Relaxed structures from a DFT study of the aqueous equilibrium [Ni(C3H3O4)(H2O)4]⁺ ⇌ [Ni(C3H2O4)(H2O)4] + H⁺; ligand, in any protonation state: malonate

They can include metastable forms and fragments. Learned potentials proposed many of the starting structures.

A dissolved species (3 C, 13 H, 1 Ni and 9 O atoms, charge +1, triplet), relaxed in B3LYP-D4 in a continuum of water:
26
pbc="F F F"
Ni 0.144 0.689 1.208
O -0.971 -0.499 -0.024
C -1.284 -0.198 -1.22
O -1.507 0.963 -1.636
C -1.323 -1.357 -2.205
C 0.073 -1.8 -2.574
O 1.109 -1.31 -2.15
O 0.07 -2.804 -3.445
H -1.852 -1.084 -3.129
H -1.84 -2.222 -1.762
O 1.401 1.833 2.439
O 0.796 -1.078 2.138
O -1.346 0.825 2.681
O 1.718 0.566 -0.171
O -0.627 2.427 0.361
H -1.024 2.057 -0.482
H 1.898 1.411 -0.613
H 0.593 -1.857 1.593
H -1.65 -0.041 3
H 2.331 1.551 2.434
H 1.501 -0.067 -0.894
H 1.755 -1.116 2.287
H -2.146 1.276 2.365
H 0.057 3.059 0.089
H 0.987 -3.057 -3.665
H 1.137 1.83 3.373

A dissolved species (3 C, 11 H, 1 Ni and 8 O atoms, charge +1, triplet), relaxed in B3LYP-D4 in a continuum of water:
23
pbc="F F F"
Ni 0.587 0.127 -0.51
O -1.187 -0.94 -0.467
C -1.961 -0.922 0.491
O -3.044 -1.673 0.504
C -1.804 -0.059 1.707
C -0.385 0.022 2.299
O 0.603 0.152 1.501
O -0.278 0.001 3.536
H -2.069 0.966 1.388
H -2.519 -0.363 2.478
O 2.394 1.183 -0.639
O -0.472 1.936 -0.614
O 1.629 -1.697 -0.487
O 0.544 0.061 -2.601
H 2.368 -1.751 -1.116
H -0.159 2.536 -1.311
H 2.437 1.95 -0.044
H 0.269 -0.796 -2.966
H 2.018 -1.887 0.382
H 1.404 0.25 -3.011
H 3.162 0.638 -0.403
H -0.425 2.45 0.209
H -3.112 -2.185 -0.327

A dissolved species (3 C, 13 H, 1 Ni and 9 O atoms, charge +1, triplet), relaxed in B3LYP-D4 in a continuum of water:
26
pbc="F F F"
Ni -0.305 0.544 1.243
O -0.706 -0.778 -0.26
C -0.985 -0.459 -1.46
O -1.604 0.574 -1.807
C -0.458 -1.401 -2.532
C 1.03 -1.224 -2.723
O 1.739 -0.456 -2.092
O 1.511 -2.008 -3.682
H -0.952 -1.231 -3.499
H -0.634 -2.45 -2.243
O 0.254 1.862 2.778
O 0.755 -1.017 2.17
O -1.968 -0.009 2.4
O 1.375 1.17 0.152
O -1.489 2.025 0.382
H -1.65 1.628 -0.524
H 1.511 0.597 -0.638
H 1.085 -1.659 1.52
H -2.072 -0.97 2.49
H 1.212 1.987 2.875
H 2.204 1.125 0.653
H 1.539 -0.73 2.666
H -2.806 0.305 2.025
H -1.001 2.85 0.232
H 2.473 -1.865 -3.779
H -0.059 1.588 3.655

A dissolved species (3 C, 13 H, 1 Ni and 9 O atoms, charge +1, triplet), relaxed in B3LYP-D4 in a continuum of water:
26
pbc="F F F"
Ni -0.326 0.522 1.207
O -0.71 -0.84 -0.266
C -1.014 -0.552 -1.467
O -1.66 0.46 -1.826
C -0.481 -1.503 -2.529
C 0.992 -1.268 -2.769
O 1.691 -0.473 -2.16
O 1.473 -2.033 -3.744
H -1.01 -1.38 -3.485
H -0.602 -2.549 -2.207
O 0.209 1.881 2.716
O 0.771 -0.988 2.172
O -1.996 -0.079 2.331
O 1.333 1.152 0.085
O -1.544 1.961 0.325
H -1.708 1.54 -0.57
H 1.462 0.577 -0.705
H 0.995 -1.707 1.558
H -2.56 0.662 2.606
H 1.073 2.305 2.583
H 2.17 1.114 0.574
H 1.62 -0.689 2.536
H -1.774 -0.551 3.15
H -1.077 2.793 0.151
H 2.425 -1.852 -3.871
H 0.249 1.495 3.606

A dissolved species (3 C, 13 H, 1 Ni and 9 O atoms, charge +1, triplet), relaxed in B3LYP-D4 in a continuum of water:
26
pbc="F F F"
Ni -0.958 0.625 0.322
O 1.074 -2.197 -1.632
C 2.115 -1.905 -1.055
O 3.16 -2.721 -1.031
C 2.322 -0.626 -0.288
C 1.704 -0.768 1.123
O 0.495 -0.406 1.291
O 2.414 -1.255 2.021
H 3.394 -0.424 -0.186
H 1.83 0.185 -0.836
O 0.331 2.154 -0.317
O -0.812 -0.275 -1.536
O -1.262 1.615 2.151
O -2.586 1.757 -0.401
O -2.366 -0.829 0.915
H -0.167 -1.027 -1.592
H 2.954 -3.544 -1.517
H 0.085 3.032 0.02
H 0.363 2.25 -1.283
H -1.659 -0.624 -1.854
H -1.477 2.558 2.068
H -0.479 1.575 2.725
H -2.446 2.118 -1.292
H -3.404 1.237 -0.464
H -2.583 -0.768 1.86
H -2.043 -1.736 0.788

A dissolved species with 12 outer waters (3 C, 37 H, 1 Ni and 21 O atoms, charge +1, triplet), relaxed in B3LYP-D4 in a continuum of water:
62
pbc="F F F"
Ni -1.288 0.459 0.779
O -2.362 -0.604 -0.671
C -2.536 -0.22 -1.874
O -2.733 0.969 -2.215
C -2.433 -1.31 -2.936
C -1.018 -1.84 -2.998
O -0.039 -1.111 -2.806
O -0.912 -3.107 -3.295
H -2.678 -0.907 -3.93
H -3.127 -2.132 -2.711
O -0.108 1.556 2.135
O -0.584 -1.344 1.626
O -2.872 0.35 2.127
O 0.29 0.467 -0.538
O -2.039 2.273 -0.006
H -2.341 1.99 -0.912
H 1.079 1.058 -0.527
H -1.106 -2.103 1.262
H -2.529 0.065 3.005
H 0.82 1.187 2.224
H 0.199 0.062 -1.419
H 0.361 -1.538 1.392
H -3.299 1.232 2.251
H -1.301 2.914 -0.107
H 0.064 -3.414 -3.347
H -0.488 1.558 3.028
O 3.93 0.636 4.385
H 4.719 1.196 4.306
H 3.467 0.979 5.166
O 0.288 3.734 0.451
H 0.187 3.156 1.24
H 0.258 4.643 0.784
O 2.372 0.638 2.117
H 2.933 0.638 2.928
H 2.348 -0.287 1.776
O 2.006 -1.847 1.001
H 2.162 -1.908 0.02
H 2.397 -2.645 1.387
O 2.467 2.079 -0.208
H 2.575 1.671 0.685
H 1.886 2.856 -0.066
O -2.107 -3.133 0.262
H -2.336 -2.295 -0.21
H -2.928 -3.419 0.691
O -0.503 1.609 -3.912
H -0.122 0.746 -3.671
H -1.362 1.585 -3.447
O 2.384 -1.921 -1.692
H 2.967 -1.138 -1.85
H 1.517 -1.641 -2.056
O 3.83 0.402 -1.986
H 3.348 1.071 -1.451
H 3.828 0.754 -2.889
O -1.462 -0.822 4.196
H -0.97 -1.101 3.39
H -0.86 -0.22 4.66
O 1.534 -3.995 -3.36
H 1.917 -4.001 -4.252
H 2.077 -3.356 -2.846
O -3.792 2.92 2.01
H -4.713 3.033 1.729
H -3.268 2.875 1.178

A dissolved species with 12 outer waters (3 C, 35 H, 1 Ni and 20 O atoms, charge +1, triplet), relaxed in B3LYP-D4 in a continuum of water:
59
pbc="F F F"
Ni -0.445 0.472 -0.056
O -2.238 -0.553 0.004
C -3.024 -0.555 0.956
O -4.214 -1.082 0.847
C -2.745 0.068 2.299
C -1.302 0.068 2.799
O -0.344 0.187 1.967
O -1.119 -0.01 4.033
H -3.041 1.129 2.203
H -3.402 -0.374 3.056
O 1.356 1.529 -0.012
O -1.535 2.235 0.199
O 0.553 -1.379 -0.352
O -0.671 0.66 -2.13
H 1.308 -1.343 -1
H -1.512 2.804 -0.602
H 1.431 1.994 0.858
H -1.289 -0.026 -2.488
H 0.98 -1.637 0.494
H 0.168 0.588 -2.666
H 2.152 0.948 -0.017
H -1.296 2.805 0.975
H -4.393 -1.382 -0.121
O -0.895 3.678 2.385
H 0.062 3.442 2.463
H -0.916 4.638 2.261
O 1.868 -1.355 2.096
H 1.127 -0.736 2.301
H 1.961 -1.94 2.862
O -2.362 -1.338 -2.979
H -1.868 -2.104 -2.578
H -2.382 -1.506 -3.933
O 1.64 2.696 2.463
H 2.406 3.271 2.609
H 1.61 2.073 3.238
O 1.388 0.978 4.552
H 0.488 0.583 4.415
H 1.333 1.447 5.398
O -1.057 -3.239 -1.584
H -0.457 -2.634 -1.084
H -0.469 -3.84 -2.064
O -1.497 3.277 -2.357
H -1.192 2.346 -2.466
H -0.731 3.822 -2.592
O 2.743 -1.274 -1.915
H 3.134 -2.143 -2.17
H 3.28 -0.912 -1.174
O 3.582 -0.103 0.387
H 4.377 0.303 0.764
H 3.13 -0.579 1.125
O -4.717 -1.723 -1.602
H -4.95 -2.657 -1.719
H -3.902 -1.584 -2.148
O 1.564 0.476 -3.585
H 2.107 -0.14 -3.031
H 2.057 1.311 -3.601
O 3.696 -3.727 -2.698
H 4.02 -4.278 -1.968
H 4.443 -3.676 -3.315
